Relaxed structures from a DFT study of the gas-phase protolysis MnCp2 + N2H4 → Mn(NH2NH)Cp + CpH

They can include metastable forms and fragments. Learned potentials proposed many of the starting structures.

A free molecule (10 C, 10 H and 1 Mn atoms, sextet), relaxed in ωB97X-D3(BJ):
21
pbc="F F F"
Mn 0.012 0.018 -0.018
C 1.23 -0.779 1.883
H 0.982 -1.728 2.359
C 2.163 -0.591 0.825
H 2.758 -1.372 0.349
C 2.203 0.798 0.514
H 2.835 1.268 -0.241
C 1.294 1.469 1.381
H 1.105 2.543 1.404
C 0.692 0.494 2.227
H -0.039 0.691 3.012
C -0.852 0.247 -2.229
H -0.265 0.719 -3.018
C -0.867 -1.142 -1.913
H -0.292 -1.92 -2.417
C -1.781 -1.339 -0.84
H -2.027 -2.294 -0.374
C -2.331 -0.073 -0.492
H -3.074 0.112 0.285
C -1.757 0.907 -1.35
H -1.987 1.974 -1.349

A free molecule (10 C, 10 H and 1 Mn atoms, doublet), relaxed in ωB97X-D3(BJ):
21
pbc="F F F"
Mn 0 0 0
C -0.82 -0.123 1.941
H -0.326 0.248 2.839
C -1.673 0.627 1.073
H -1.966 1.669 1.203
C -2.096 -0.244 0.022
H -2.751 0.019 -0.809
C -1.51 -1.52 0.248
H -1.61 -2.394 -0.397
C -0.726 -1.446 1.426
H -0.119 -2.252 1.839
C 1.664 -0.628 -1.087
H 1.948 -1.67 -1.228
C 2.101 0.23 -0.03
H 2.759 -0.046 0.794
C 1.521 1.512 -0.239
H 1.629 2.377 0.416
C 0.728 1.455 -1.412
H 0.126 2.27 -1.814
C 0.81 0.137 -1.942
H 0.311 -0.221 -2.842

A free molecule (5 C, 8 H, 1 Mn and 2 N atoms, sextet), relaxed in ωB97X-D3(BJ):
16
pbc="F F F"
Mn -0.532 0.349 -0.203
C 1.539 1.407 0.266
H 1.751 2.423 -0.071
C 0.953 1.044 1.512
H 0.636 1.734 2.296
C 0.882 -0.377 1.567
H 0.497 -0.968 2.399
C 1.424 -0.891 0.357
H 1.515 -1.946 0.093
C 1.829 0.209 -0.448
H 2.299 0.147 -1.431
N -2.25 0.294 -1.018
H -3.101 0.721 -1.351
N -2.215 -1.132 -1.17
H -2.958 -1.596 -0.655
H -2.268 -1.419 -2.143

The reactants' complex (10 C, 14 H, 1 Mn and 2 N atoms, sextet), relaxed in ωB97X-D3(BJ):
27
pbc="F F F"
Mn 0.035 -0.123 0.149
C 0.746 -0.643 2.45
H -0.008 -0.783 3.226
C 1.241 -1.649 1.575
H 0.923 -2.692 1.553
C 2.221 -1.056 0.73
H 2.8 -1.569 -0.04
C 2.352 0.311 1.103
H 3.038 1.031 0.65
C 1.441 0.567 2.162
H 1.307 1.518 2.684
C -1.005 -1.841 -1.174
H -0.391 -2.718 -1.382
C -1.809 -1.637 -0.018
H -1.912 -2.329 0.82
C -2.469 -0.384 -0.155
H -3.171 0.051 0.56
C -2.092 0.173 -1.405
H -2.447 1.122 -1.814
C -1.178 -0.715 -2.031
H -0.727 -0.596 -3.019
N 0.145 2.056 -0.412
H 0.862 2.457 0.182
H -0.747 2.498 -0.198
N 0.538 2.244 -1.771
H 0.05 1.544 -2.319
H 0.258 3.162 -2.105
